Relaxed crystal structures

SrPbO3 (P-1), relaxed in r2SCAN:
{"group": "P-1", "cell": {"a": 8.903, "b": 9.21, "c": 12.506, "alpha": 84.82, "beta": 89.13, "gamma": 74.78}, "sites": [["Sr", "2i", 0.2184, 0.1657, 0.2228], ["Sr", "2i", 0.1342, 0.1385, 0.5114], ["Sr", "2i", 0.245, 0.538, -0.0238], ["Sr", "2i", 0.2246, 0.5299, 0.476], ["Sr", "2i", 0.5329, 0.8317, 0.2871], ["Sr", "2i", 0.4476, 0.821, 1.003], ["Pb", "2i", 0.038, 0.4864, 0.7349], ["Pb", "2i", 0.1365, 0.8119, 0.2422], ["Pb", "2i", 0.1816, 0.1897, 0.9099], ["Pb", "2i", 0.1744, 0.8447, 0.7428], ["Pb", "2i", 0.5115, 0.1668, 0.4354], ["Pb", "2i", 0.5047, 0.5408, 0.754], ["O", "2i", 0.0469, 0.6801, 0.8182], ["O", "2i", 0.0164, 0.3874, 0.4092], ["O", "2i", -0.0298, 0.9696, 0.6534], ["O", "2i", 0.0693, 0.0351, 0.852], ["O", "2i", 0.0559, 0.6449, 0.1324], ["O", "2i", 0.0125, 0.7014, 0.3493], ["O", "2i", 0.2541, 0.3653, 0.7994], ["O", "2i", 0.2849, 0.915, 0.1608], ["O", "2i", 0.3476, 0.7179, 0.8502], ["O", "2i", 0.2556, 0.275, 0.0415], ["O", "2i", 0.3754, 0.0001, 0.4184], ["O", "2i", 0.3401, 0.66, 0.626], ["O", "2i", 0.3481, 0.2768, 0.5409], ["O", "2i", 0.3563, 0.3192, 0.3068], ["O", "2i", 0.3129, 0.9731, 0.6547], ["O", "2i", 0.4024, 0.0521, 0.8879], ["O", "2i", 0.3527, 0.6524, 0.3249], ["O", "2i", 0.5481, 0.4272, 0.9035]]}

CaPbO3 (P-1), relaxed in r2SCAN:
{"group": "P-1", "cell": {"a": 8.789, "b": 8.872, "c": 11.321, "alpha": 88.44, "beta": 89.01, "gamma": 71.51}, "sites": [["Ca", "2i", 0.2177, 0.2274, 0.2634], ["Ca", "2i", 0.1304, 0.1192, 0.5258], ["Ca", "2i", 0.2001, 0.5339, -0.0043], ["Ca", "2i", 0.198, 0.5371, 0.4718], ["Ca", "2i", 0.5552, 0.9032, 0.2618], ["Ca", "2i", 0.4677, 0.8027, 1.0128], ["Pb", "2i", 0.1203, 0.4295, 0.7258], ["Pb", "2i", 0.1633, 0.8393, 0.2442], ["Pb", "2i", 0.1589, 0.1602, 0.9979], ["Pb", "2i", 0.1694, 0.8334, 0.7662], ["Pb", "2i", 0.5179, 0.1904, 0.4807], ["Pb", "2i", 0.4879, 0.4995, 0.7497], ["O", "2i", 0.0164, 0.7251, 0.8629], ["O", "2i", 0.0341, 0.3996, 0.3883], ["O", "2i", -0.031, 0.9561, 0.6441], ["O", "2i", 0.0385, 0.0451, 0.8768], ["O", "2i", -0.0403, 0.6148, 0.1031], ["O", "2i", 0.0328, 0.7143, 0.3412], ["O", "2i", 0.3527, 0.3544, 0.8257], ["O", "2i", 0.2963, 0.9746, 0.1631], ["O", "2i", 0.3585, 0.679, 0.8773], ["O", "2i", 0.2927, 0.2912, 0.0842], ["O", "2i", 0.3795, 0.0416, 0.4123], ["O", "2i", 0.2674, 0.612, 0.6548], ["O", "2i", 0.2834, 0.2807, 0.5892], ["O", "2i", 0.3892, 0.3648, 0.3516], ["O", "2i", 0.3079, 0.9364, 0.6504], ["O", "2i", 0.3666, 0.0321, 0.9102], ["O", "2i", 0.373, 0.7073, 0.3859], ["O", "2i", 0.6816, 0.3594, 0.8579]]}
